Relaxed structures from a DFT study of the ⟨100⟩ edge dislocation in W (Im-3m)

They can include metastable forms and reference structures, such as a clean host or a free molecule. Learned potentials proposed many of the starting structures, and made any amorphous part.

A clean dipole's atoms and cell (W294), relaxed in PBEsol:
294
Lattice="33.4429 0 0 0.0707 31.2049 2.2307 0 0 4.4613" pbc="T T T"
W 14.706 0.056 0.031
W 1.355 0.153 0.031
W 11.342 0.246 0.031
W 4.716 0.358 0.031
W 8.018 0.391 0.031
W 13.025 0.149 2.262
W 33.114 0.056 2.262
W 3.049 0.263 2.262
W 9.673 0.335 2.262
W 6.368 0.405 2.262
W 24.728 1.842 2.261
W 21.465 1.884 2.261
W 28 1.936 2.261
W 18.169 2.023 2.261
W 31.316 2.101 2.261
W 14.837 2.193 2.261
W 1.222 2.283 2.261
W 11.462 2.391 2.262
W 4.688 2.57 2.262
W 8.061 2.608 2.262
W 19.88 4.143 2.261
W 23.114 4.068 2.261
W 26.336 4.089 2.261
W 29.576 4.196 2.261
W 16.623 4.271 2.261
W 32.848 4.344 2.261
W 13.338 4.428 2.262
W 2.699 4.517 2.261
W 9.968 4.648 2.262
W 6.501 4.914 2.263
W 21.537 6.317 2.261
W 24.72 6.295 2.261
W 18.346 6.405 2.261
W 27.904 6.351 2.261
W 15.148 6.535 2.261
W 31.098 6.463 2.261
W 0.86 6.606 2.261
W 4.089 6.746 2.262
W 11.944 6.687 2.261
W 8.665 6.873 2.263
W 23.145 8.531 2.261
W 26.284 8.548 2.261
W 20.008 8.584 2.261
W 29.417 8.632 2.261
W 16.881 8.696 2.261
W 13.786 8.846 2.261
W 32.534 8.762 2.261
W 2.162 8.92 2.262
W 10.771 9.025 2.262
W 5.13 9.11 2.263
W 7.899 9.33 2.262
W 21.609 10.793 2.261
W 24.712 10.774 2.261
W 27.809 10.832 2.261
W 18.52 10.887 2.261
W 15.46 11.033 2.261
W 30.886 10.952 2.261
W 0.487 11.113 2.262
W 12.442 11.219 2.262
W 3.485 11.305 2.262
W 9.467 11.449 2.262
W 6.456 11.523 2.262
W 23.171 13.022 2.261
W 26.249 13.046 2.261
W 20.099 13.09 2.261
W 17.052 13.23 2.261
W 29.31 13.154 2.261
W 32.344 13.314 2.262
W 14.029 13.411 2.262
W 1.915 13.501 2.262
W 11.019 13.608 2.262
W 4.93 13.677 2.262
W 7.981 13.733 2.262
W 21.648 15.295 2.261
W 24.714 15.266 2.261
W 18.606 15.43 2.261
W 27.768 15.357 2.261
W 30.796 15.521 2.261
W 15.585 15.611 2.261
W 0.373 15.7 2.262
W 12.563 15.792 2.261
W 3.401 15.864 2.262
W 9.521 15.928 2.262
W 6.455 15.956 2.262
W 23.188 17.489 2.261
W 26.239 17.544 2.261
W 20.15 17.614 2.261
W 29.254 17.72 2.261
W 17.14 17.811 2.261
W 32.268 17.907 2.261
W 14.117 17.992 2.261
W 1.859 18.067 2.262
W 11.07 18.132 2.262
W 4.92 18.176 2.262
W 7.998 18.199 2.262
W 24.713 19.699 2.261
W 21.703 19.773 2.261
W 27.685 19.916 2.261
W 18.727 20.003 2.261
W 30.683 20.109 2.261
W 15.709 20.189 2.262
W 0.283 20.27 2.261
W 12.649 20.336 2.262
W 3.36 20.39 2.262
W 6.457 20.448 2.262
W 9.559 20.429 2.262
W 23.27 21.892 2.261
W 26.04 22.111 2.26
W 20.399 22.197 2.261
W 29.007 22.301 2.261
W 17.383 22.376 2.262
W 14.288 22.526 2.262
W 32.078 22.459 2.262
W 1.752 22.59 2.262
W 11.161 22.638 2.262
W 4.885 22.674 2.262
W 8.023 22.691 2.262
W 22.503 24.349 2.26
W 19.225 24.535 2.262
W 27.079 24.475 2.261
W 30.308 24.616 2.262
W 16.021 24.687 2.261
W 0.071 24.758 2.262
W 12.822 24.817 2.262
W 3.265 24.871 2.262
W 6.449 24.927 2.262
W 9.632 24.905 2.262
W 24.668 26.308 2.26
W 21.201 26.575 2.261
W 28.47 26.704 2.262
W 17.83 26.794 2.261
W 31.764 26.877 2.262
W 1.592 27.026 2.262
W 14.546 26.951 2.262
W 4.832 27.133 2.262
W 11.289 27.08 2.262
W 8.055 27.154 2.262
W 23.108 28.614 2.261
W 26.481 28.651 2.261
W 19.706 28.831 2.261
W 29.946 28.938 2.261
W 16.332 29.029 2.262
W 33.295 29.121 2.262
W 12.999 29.199 2.262
W 3.169 29.286 2.262
W 9.703 29.338 2.262
W 6.441 29.38 2.262
W 24.8 30.817 2.261
W 21.495 30.887 2.261
W 28.119 30.959 2.261
W 18.143 31.072 2.261
W 31.497 31.165 2.261
W 23.098 1.846 4.492
W 19.821 1.947 4.492
W 26.358 1.872 4.492
W 29.649 2.014 4.492
W 16.506 2.105 4.492
W 32.983 2.19 4.492
W 13.153 2.285 4.492
W 2.913 2.39 4.492
W 9.739 2.527 4.493
W 6.363 2.643 4.493
W 21.498 4.095 4.492
W 24.723 4.067 4.491
W 27.952 4.135 4.491
W 18.253 4.202 4.492
W 14.979 4.348 4.492
W 31.205 4.266 4.492
W 1.042 4.423 4.492
W 11.664 4.523 4.492
W 4.383 4.625 4.492
W 8.141 4.834 4.492
W 23.128 6.296 4.492
W 26.31 6.314 4.491
W 19.941 6.355 4.492
W 29.498 6.402 4.492
W 16.745 6.467 4.492
W 32.695 6.532 4.492
W 13.538 6.61 4.492
W 2.461 6.678 4.492
W 5.76 6.783 4.492
W 10.322 6.783 4.492
W 21.575 8.549 4.492
W 24.714 8.53 4.492
W 18.441 8.634 4.492
W 27.851 8.583 4.492
W 30.978 8.692 4.492
W 0.634 8.838 4.492
W 15.326 8.767 4.492
W 12.26 8.935 4.492
W 3.654 9.005 4.493
W 9.298 9.151 4.492
W 6.528 9.278 4.493
W 20.062 10.832 4.492
W 23.16 10.774 4.492
W 26.262 10.793 4.492
W 29.351 10.885 4.492
W 16.986 10.955 4.492
W 32.413 11.028 4.492
W 13.945 11.121 4.492
W 1.99 11.206 4.492
W 10.948 11.325 4.492
W 4.967 11.423 4.493
W 7.966 11.529 4.493
W 21.633 13.045 4.492
W 24.711 13.023 4.492
W 27.783 13.091 4.492
W 18.571 13.153 4.492
W 30.829 13.23 4.492
W 15.538 13.317 4.492
W 0.41 13.405 4.493
W 12.525 13.511 4.492
W 3.42 13.596 4.493
W 6.454 13.729 4.493
W 9.506 13.686 4.493
W 23.18 15.265 4.492
W 26.245 15.298 4.492
W 20.124 15.353 4.492
W 29.285 15.435 4.492
W 17.094 15.518 4.492
W 32.306 15.611 4.492
W 14.075 15.704 4.492
W 1.884 15.786 4.493
W 4.924 15.924 4.493
W 11.045 15.869 4.492
W 7.989 15.957 4.493
W 21.663 17.536 4.492
W 24.716 17.492 4.491
W 27.749 17.625 4.492
W 18.645 17.711 4.492
W 30.76 17.816 4.492
W 15.631 17.905 4.492
W 0.34 17.991 4.492
W 3.386 18.13 4.492
W 12.598 18.069 4.492
W 6.458 18.199 4.493
W 9.536 18.177 4.492
W 23.203 19.693 4.492
W 26.203 19.798 4.491
W 20.221 19.898 4.492
W 29.179 20.015 4.492
W 17.225 20.102 4.492
W 32.199 20.193 4.492
W 1.818 20.336 4.493
W 14.183 20.267 4.492
W 4.907 20.428 4.492
W 8.009 20.448 4.492
W 11.107 20.39 4.492
W 24.641 21.943 4.491
W 21.872 22.071 4.492
W 27.516 22.216 4.491
W 18.909 22.287 4.492
W 30.536 22.384 4.492
W 0.191 22.529 4.492
W 15.843 22.455 4.492
W 3.318 22.639 4.493
W 12.728 22.588 4.492
W 6.455 22.692 4.493
W 9.594 22.673 4.492
W 20.847 24.44 4.492
W 25.409 24.438 4.492
W 28.707 24.543 4.492
W 17.631 24.612 4.492
W 31.917 24.689 4.492
W 1.671 24.82 4.493
W 14.423 24.756 4.492
W 4.859 24.908 4.493
W 8.041 24.926 4.493
W 11.228 24.868 4.493
W 23.028 26.389 4.492
W 26.786 26.596 4.492
W 19.505 26.699 4.492
W 30.127 26.798 4.492
W 16.19 26.874 4.492
W 12.915 27.02 4.492
W 33.406 26.955 4.493
W 3.216 27.087 4.493
W 9.67 27.127 4.493
W 6.446 27.155 4.493
W 24.806 28.579 4.492
W 21.429 28.695 4.492
W 28.256 28.831 4.492
W 18.015 28.937 4.492
W 31.628 29.032 4.492
W 14.663 29.117 4.493
W 1.519 29.207 4.493
W 4.81 29.35 4.493
W 11.347 29.275 4.493
W 8.071 29.376 4.493
W 23.15 30.831 4.492
W 26.452 30.864 4.491
W 19.827 30.976 4.492
W 29.814 31.068 4.492
W 16.462 31.166 4.492

A clean dipole's atoms and cell (W294), relaxed in PBEsol:
294
Lattice="33.445 0 0 0.0809 31.2054 2.2307 0 0 4.4613" pbc="T T T"
W 2.45 0.111 2.232
W 15.821 0.064 2.232
W 5.795 0.269 2.232
W 12.425 0.322 2.232
W 9.115 0.389 2.232
W 24.232 1.835 2.231
W 20.968 1.888 2.231
W 27.504 1.911 2.231
W 30.802 2.045 2.231
W 17.658 2.068 2.231
W 0.665 2.184 2.232
W 3.999 2.332 2.232
W 14.274 2.309 2.232
W 7.396 2.539 2.232
W 10.778 2.627 2.232
W 22.636 4.068 2.231
W 25.859 4.075 2.231
W 19.402 4.161 2.231
W 29.096 4.162 2.231
W 16.137 4.323 2.232
W 32.348 4.283 2.231
W 2.171 4.414 2.231
W 12.809 4.541 2.232
W 5.481 4.56 2.232
W 8.956 4.834 2.232
W 21.085 6.326 2.231
W 24.266 6.288 2.231
W 27.449 6.329 2.231
W 17.897 6.437 2.232
W 30.641 6.422 2.231
W 0.392 6.54 2.231
W 14.69 6.589 2.232
W 3.595 6.666 2.231
W 11.393 6.68 2.233
W 6.807 6.813 2.232
W 22.718 8.534 2.231
W 25.854 8.533 2.231
W 19.591 8.608 2.231
W 28.994 8.598 2.231
W 16.487 8.742 2.232
W 32.127 8.707 2.231
W 1.792 8.837 2.231
W 13.455 8.912 2.232
W 4.851 8.987 2.232
W 7.802 9.184 2.233
W 10.564 9.182 2.232
W 21.205 10.814 2.231
W 24.3 10.769 2.231
W 27.402 10.803 2.231
W 18.135 10.932 2.232
W 30.495 10.9 2.231
W 0.12 11.032 2.232
W 15.109 11.109 2.232
W 3.159 11.185 2.232
W 12.132 11.339 2.232
W 6.156 11.366 2.232
W 9.147 11.519 2.232
W 22.769 13.034 2.231
W 25.846 13.027 2.231
W 19.71 13.134 2.231
W 28.918 13.105 2.231
W 31.97 13.236 2.232
W 16.683 13.304 2.232
W 1.558 13.392 2.232
W 13.679 13.515 2.232
W 4.576 13.559 2.232
W 7.603 13.697 2.232
W 10.657 13.693 2.232
W 21.246 15.331 2.231
W 24.306 15.262 2.231
W 27.367 15.313 2.231
W 30.408 15.446 2.231
W 18.22 15.504 2.232
W 33.438 15.603 2.232
W 15.21 15.702 2.232
W 3.022 15.76 2.232
W 6.063 15.893 2.232
W 9.124 15.944 2.232
W 12.184 15.875 2.232
W 22.773 17.513 2.231
W 25.827 17.508 2.231
W 28.854 17.647 2.231
W 19.751 17.691 2.231
W 31.873 17.814 2.231
W 16.747 17.902 2.231
W 1.46 17.969 2.232
W 4.512 18.101 2.232
W 13.72 18.072 2.232
W 7.584 18.179 2.232
W 10.661 18.172 2.232
W 24.283 19.687 2.231
W 27.274 19.84 2.231
W 21.298 19.867 2.232
W 30.271 20.021 2.231
W 18.321 20.097 2.231
W 33.31 20.174 2.232
W 2.935 20.306 2.232
W 15.295 20.275 2.232
W 6.028 20.403 2.232
W 9.13 20.437 2.232
W 12.225 20.392 2.232
W 22.867 22.024 2.231
W 25.628 22.022 2.231
W 28.58 22.219 2.231
W 19.975 22.294 2.232
W 31.638 22.369 2.232
W 1.303 22.499 2.232
W 16.943 22.464 2.231
W 4.436 22.608 2.232
W 13.84 22.598 2.232
W 7.576 22.673 2.232
W 10.712 22.672 2.232
W 26.622 24.393 2.231
W 22.036 24.525 2.23
W 29.834 24.54 2.232
W 18.74 24.617 2.232
W 33.038 24.666 2.232
W 2.789 24.784 2.232
W 15.533 24.769 2.232
W 5.981 24.877 2.232
W 9.164 24.918 2.232
W 12.345 24.88 2.232
W 24.471 26.372 2.231
W 27.949 26.646 2.231
W 20.621 26.665 2.231
W 31.258 26.792 2.232
W 1.082 26.922 2.232
W 17.293 26.884 2.231
W 4.334 27.044 2.232
W 14.028 27.045 2.232
W 7.571 27.131 2.232
W 10.794 27.138 2.232
W 22.651 28.58 2.231
W 26.033 28.667 2.231
W 19.156 28.898 2.231
W 29.43 28.874 2.232
W 32.765 29.021 2.232
W 15.771 29.138 2.232
W 2.628 29.161 2.232
W 5.926 29.295 2.232
W 12.462 29.319 2.232
W 9.198 29.371 2.232
W 24.314 30.817 2.231
W 21.004 30.885 2.231
W 27.634 30.936 2.231
W 17.608 31.142 2.231
W 30.98 31.095 2.231
W 0.782 0.036 4.462
W 4.119 0.188 4.462
W 14.101 0.205 4.463
W 7.46 0.345 4.463
W 10.767 0.387 4.463
W 22.601 1.843 4.462
W 25.863 1.861 4.462
W 19.317 1.969 4.462
W 29.15 1.975 4.462
W 32.454 2.115 4.462
W 15.971 2.181 4.463
W 2.325 2.256 4.462
W 5.684 2.423 4.463
W 12.457 2.529 4.462
W 9.075 2.604 4.463
W 21.022 4.102 4.462
W 24.245 4.058 4.462
W 27.475 4.113 4.462
W 17.77 4.238 4.462
W 30.719 4.22 4.462
W 0.532 4.348 4.462
W 14.489 4.428 4.463
W 3.809 4.48 4.462
W 7.179 4.673 4.462
W 10.592 4.912 4.462
W 22.674 6.296 4.462
W 25.856 6.3 4.462
W 19.49 6.373 4.462
W 29.043 6.37 4.461
W 16.291 6.511 4.462
W 32.237 6.48 4.462
W 1.989 6.603 4.462
W 5.187 6.73 4.463
W 13.062 6.654 4.463
W 8.478 6.903 4.462
W 24.284 8.525 4.462
W 21.151 8.563 4.462
W 27.423 8.559 4.462
W 30.56 8.649 4.462
W 18.032 8.67 4.462
W 0.24 8.769 4.462
W 14.951 8.825 4.462
W 3.329 8.908 4.462
W 11.968 9.009 4.462
W 6.335 9.066 4.463
W 9.197 9.36 4.463
W 22.75 10.782 4.462
W 25.851 10.777 4.462
W 28.95 10.845 4.462
W 19.666 10.865 4.462
W 16.615 11.014 4.463
W 32.034 10.962 4.462
W 1.644 11.106 4.462
W 13.615 11.212 4.462
W 4.661 11.272 4.463
W 7.637 11.475 4.463
W 10.658 11.481 4.463
W 24.307 13.019 4.462
W 21.236 13.073 4.462
W 27.384 13.056 4.462
W 18.192 13.211 4.462
W 30.446 13.166 4.462
W 0.043 13.312 4.463
W 15.179 13.407 4.463
W 3.068 13.474 4.462
W 6.086 13.639 4.463
W 12.176 13.619 4.463
W 9.131 13.722 4.463
W 22.773 15.28 4.462
W 25.84 15.273 4.462
W 19.73 15.409 4.462
W 28.89 15.374 4.462
W 31.923 15.523 4.462
W 16.715 15.603 4.462
W 1.507 15.683 4.462
W 4.54 15.831 4.463
W 13.7 15.797 4.463
W 7.59 15.933 4.463
W 10.657 15.926 4.463
W 24.3 17.484 4.462
W 21.254 17.587 4.462
W 27.344 17.567 4.461
W 30.362 17.732 4.462
W 18.251 17.799 4.462
W 33.387 17.894 4.462
W 2.984 18.04 4.462
W 15.238 17.995 4.462
W 6.046 18.15 4.463
W 12.194 18.133 4.463
W 9.123 18.187 4.463
W 22.772 19.725 4.462
W 25.793 19.731 4.462
W 28.769 19.934 4.462
W 19.816 19.994 4.462
W 31.786 20.1 4.462
W 1.396 20.244 4.463
W 16.815 20.193 4.462
W 13.764 20.341 4.462
W 4.48 20.361 4.462
W 7.579 20.429 4.463
W 10.68 20.424 4.463
W 24.233 21.846 4.461
W 27.095 22.14 4.461
W 21.462 22.197 4.462
W 30.101 22.298 4.462
W 18.479 22.381 4.462
W 33.19 22.437 4.462
W 15.398 22.537 4.463
W 2.87 22.557 4.463
W 6.007 22.647 4.463
W 12.279 22.643 4.463
W 9.146 22.681 4.463
W 24.951 24.303 4.463
W 28.242 24.476 4.462
W 20.368 24.551 4.462
W 31.441 24.603 4.462
W 1.193 24.726 4.462
W 17.139 24.695 4.462
W 4.387 24.836 4.463
W 13.94 24.833 4.462
W 7.574 24.906 4.463
W 10.756 24.91 4.463
W 22.833 26.296 4.463
W 26.25 26.533 4.462
W 29.621 26.726 4.462
W 18.942 26.778 4.462
W 32.898 26.858 4.462
W 2.711 26.985 4.463
W 15.66 26.969 4.462
W 5.955 27.093 4.463
W 9.185 27.148 4.463
W 12.408 27.104 4.463
W 24.354 28.601 4.461
W 20.972 28.678 4.462
W 27.746 28.783 4.462
W 31.105 28.95 4.462
W 17.459 29.025 4.462
W 0.975 29.091 4.462
W 4.28 29.231 4.462
W 14.113 29.237 4.463
W 7.567 29.345 4.463
W 10.829 29.363 4.463
W 22.663 30.819 4.462
W 25.969 30.861 4.462
W 19.329 31.002 4.462
W 29.31 31.017 4.462
W 32.647 31.17 4.462
